Relaxed crystal structures

BaTmFe4O7 (C2), relaxed in r2SCAN+U:
{"group": "C2", "cell": {"a": 8.513, "b": 9.33, "c": 6.017, "beta": 132.49}, "sites": [["Ba", "2a", 0, 0, 0], ["Tm", "2b", 0, 0.7483, 0.5], ["Fe", "4c", 0.023, 0.3543, 0.7464], ["Fe", "4c", 0.2455, 0.6126, 0.2609], ["O", "2a", 0, 0.4789, 0], ["O", "2b", 0, 0.5049, 0.5], ["O", "2b", 0, 0.9833, 0.5], ["O", "4c", 0.2003, 0.7701, 0.9966], ["O", "4c", 0.2024, 0.2245, 0.4124]]}

BaCaFe4O7 (Cc), relaxed in r2SCAN+U:
{"group": "Cc", "cell": {"a": 6.286, "b": 11.164, "c": 10.367, "beta": 90.77}, "sites": [["Ba", "4a", 0, 0.1611, 0], ["Ca", "4a", 0.0132, 0.171, 0.376], ["Fe", "4a", 0.0107, 0.4931, 0.9372], ["Fe", "4a", 0.0364, 0.3257, 0.6863], ["Fe", "4a", 0.2487, 0.0753, 0.6856], ["Fe", "4a", 0.2653, 0.3896, 0.1859], ["O", "4a", 0.0067, 0.0031, 0.7531], ["O", "4a", 0.0065, 0.4997, 0.7534], ["O", "4a", 0.0687, 0.354, 0.5005], ["O", "4a", 0.2106, 0.3821, 0.0016], ["O", "4a", 0.2437, 0.0475, 0.5061], ["O", "4a", 0.3014, 0.2364, 0.7197], ["O", "4a", 0.3162, 0.2478, 0.285]]}

Fe3GaO6 (Ima2), relaxed in r2SCAN+U:
{"group": "Ima2", "cell": {"a": 5.959, "b": 24.922, "c": 5.872}, "sites": [["Ga", "4b", 0.75, 0.0425, 0.4654], ["Ga", "4b", 0.25, 0.2096, 0], ["Fe", "4b", 0.75, 0.1216, 0.0032], ["Fe", "4a", 0, 0, -0.0549], ["Fe", "4b", 0.25, 0.0812, 0.2212], ["Fe", "8c", 0.0054, 0.1608, 0.5111], ["Fe", "4b", 0.75, 0.251, 0.7509], ["O", "4b", 0.75, -0.0021, 0.2083], ["O", "4b", 0.75, 0.0051, 0.7335], ["O", "8c", 0.4983, 0.0862, 0.4625], ["O", "8c", 0.4964, 0.0801, -0.0007], ["O", "4b", 0.75, 0.1703, 0.265], ["O", "4b", 0.75, 0.1686, 0.7371], ["O", "4b", 0.25, 0.1666, 0.2596], ["O", "4b", 0.25, 0.1731, 0.7299], ["O", "8c", 0.5152, 0.2514, 0.0003]]}

Fe3GeO6 (Ima2), relaxed in r2SCAN+U:
{"group": "Ima2", "cell": {"a": 5.928, "b": 24.847, "c": 5.891}, "sites": [["Ge", "4b", 0.75, 0.0442, 0.47], ["Ge", "4b", 0.25, 0.2094, 0.0083], ["Fe", "4b", 0.75, 0.1231, 0.0117], ["Fe", "4a", 0, 0, 0.9488], ["Fe", "4b", 0.25, 0.0809, 0.2226], ["Fe", "8c", 0.0117, 0.1621, 0.5204], ["Fe", "4b", 0.75, 0.2504, 0.7628], ["O", "4b", 0.75, -0.0001, 0.228], ["O", "4b", 0.75, 0.007, 0.7232], ["O", "8c", 0.5026, 0.0835, 0.4686], ["O", "8c", 0.4966, 0.0787, 0.0068], ["O", "4b", 0.75, 0.1697, 0.2726], ["O", "4b", 0.75, 0.1681, 0.7488], ["O", "4b", 0.25, 0.166, 0.251], ["O", "4b", 0.25, 0.1711, 0.7606], ["O", "8c", 0.4927, 0.2509, 0.0122]]}

Fe3GeO6 (C2), relaxed in r2SCAN+U:
{"group": "C2", "cell": {"a": 25.514, "b": 5.874, "c": 5.959, "beta": 103.1}, "sites": [["Fe", "2a", 0, 0, 0], ["Fe", "2b", 0, 0.0022, 0.5], ["Fe", "4c", 0.0813, 0.2752, 0.825], ["Fe", "4c", 0.1226, 0.0644, 0.3662], ["Fe", "4c", 0.1623, 0.5722, 0.1576], ["Fe", "4c", 0.162, 0.5727, 0.671], ["Fe", "4c", 0.2496, 0.3147, 0.5001], ["Ge", "4c", 0.0439, 0.5222, 0.292], ["Ge", "4c", 0.2091, 0.0593, 0.9644], ["O", "4c", 0.0004, 0.2801, 0.7539], ["O", "4c", 0.0068, 0.7762, 0.2526], ["O", "4c", 0.0781, 0.06, 0.0712], ["O", "4c", 0.0797, 0.0582, 0.5799], ["O", "4c", 0.0824, 0.519, 0.5761], ["O", "4c", 0.0845, 0.5226, 0.0867], ["O", "4c", 0.1657, 0.3034, 0.9228], ["O", "4c", 0.1681, 0.8027, 0.4074], ["O", "4c", 0.1697, 0.3248, 0.4094], ["O", "4c", 0.1713, 0.8088, 0.9312], ["O", "4c", 0.2491, 0.5648, 0.7545], ["O", "4c", 0.2497, 0.0632, 0.7578]]}

Fe3GeO6 (Cc), relaxed in r2SCAN+U:
{"group": "Cc", "cell": {"a": 8.396, "b": 8.356, "c": 12.939, "beta": 106.97}, "sites": [["Ge", "4a", 0.17, 0.3635, 0.3343], ["Ge", "4a", 0.3521, 0.8818, 0.6657], ["Fe", "4a", 0.0222, 0.1424, 0.5021], ["Fe", "4a", 0.0125, 0.9815, 0.2583], ["Fe", "4a", 0.2555, 0.7359, 0.2556], ["Fe", "4a", 0.8389, 0.4997, 0.4146], ["Fe", "4a", 0.1868, 0.5198, 0.5752], ["Fe", "4a", 0.9416, 0.7639, 0.576], ["O", "4a", 0.0081, 0.2463, 0.2475], ["O", "4a", 0.3342, 0.2457, 0.4123], ["O", "4a", 0.0918, 0.4901, 0.418], ["O", "4a", 0.2544, 0.491, 0.2515], ["O", "4a", 0.1921, 0.7553, 0.5942], ["O", "4a", 0.5154, 0.7641, 0.7423], ["O", "4a", 0.2684, 0.0105, 0.7476], ["O", "4a", 0.4338, 0.0055, 0.5796], ["O", "4a", 0.1953, 0.2739, 0.5931], ["O", "4a", 0.8521, 0.2639, 0.4096], ["O", "4a", 0.1098, 0.0134, 0.416], ["O", "4a", 0.9268, 0.0112, 0.5877]]}

Fe8Ge3O16 (P1), relaxed in r2SCAN+U:
{"group": "P1", "cell": {"a": 5.981, "b": 8.322, "c": 5.875, "alpha": 88.26, "beta": 89.81, "gamma": 89.78}, "sites": [["Ge", "1a", 0.754, 0.13, 0.47], ["Ge", "1a", 0.2695, 0.6311, 0.9882], ["Ge", "1a", 0.2659, 0.8716, 0.4862], ["Fe", "1a", 0.7558, 0.371, 1.012], ["Fe", "1a", 0.0219, 0.013, 0.9664], ["Fe", "1a", 0.4986, 0.0162, 0.9659], ["Fe", "1a", 0.2496, 0.2528, 0.2367], ["Fe", "1a", 0.0219, 0.4884, 0.5102], ["Fe", "1a", 0.5199, 0.4925, 0.5128], ["Fe", "1a", 0.7667, 0.7504, 0.7343], ["Fe", "1a", 0.7685, 0.7516, 0.2395], ["O", "1a", 0.75, -0.0003, 0.232], ["O", "1a", 0.7505, 0.0095, 0.729], ["O", "1a", 0.5137, 0.2558, 0.4727], ["O", "1a", 1.0016, 0.2418, 0.473], ["O", "1a", 0.5012, 0.2407, 1.0109], ["O", "1a", 0.0129, 0.2472, 1.0132], ["O", "1a", 0.7597, 0.5082, 0.2675], ["O", "1a", 0.7527, 0.4989, 0.7422], ["O", "1a", 0.272, 0.5, 0.2387], ["O", "1a", 0.2712, 0.5167, 0.7414], ["O", "1a", 0.5109, 0.7571, 0.9865], ["O", "1a", 0.0258, 0.7531, 0.9895], ["O", "1a", 0.505, 0.7452, 0.4851], ["O", "1a", 0.0194, 0.7563, 0.4913], ["O", "1a", 0.2691, 1.0003, 0.2363], ["O", "1a", 0.2722, 0.9868, 0.7296]]}

Fe8Ge3O16 (Cm), relaxed in r2SCAN+U:
{"group": "Cm", "cell": {"a": 10.307, "b": 5.997, "c": 10.052, "beta": 110.19}, "sites": [["Ge", "2a", 0.6875, 0, 0.0625], ["Ge", "2a", 0.3048, 0, 0.9201], ["Ge", "2a", 0.8065, 0, 0.4237], ["Fe", "2a", 0.1834, 0, 0.5603], ["Fe", "2a", 0.4959, 0, 0.4911], ["Fe", "2a", 0.2289, 0, 0.2281], ["Fe", "4b", -0.0067, 0.2424, 0.2283], ["Fe", "2a", 0.752, 0, 0.7517], ["Fe", "4b", -0.0028, 0.2483, 0.75], ["O", "2a", 0.6177, 0, 0.8717], ["O", "2a", 0.8665, 0, 0.1171], ["O", "4b", 0.6277, 0.2415, 0.1191], ["O", "2a", 0.3612, 0, 0.1085], ["O", "2a", 0.1205, 0, 0.8572], ["O", "4b", 0.3672, 0.2366, 0.8581], ["O", "2a", 0.8744, 0, 0.6161], ["O", "2a", 0.6224, 0, 0.3671], ["O", "4b", 0.8643, 0.2481, 0.3643], ["O", "2a", 0.1235, 0, 0.3608], ["O", "2a", 0.3826, 0, 0.6265], ["O", "4b", 0.1164, 0.2554, 0.6262]]}
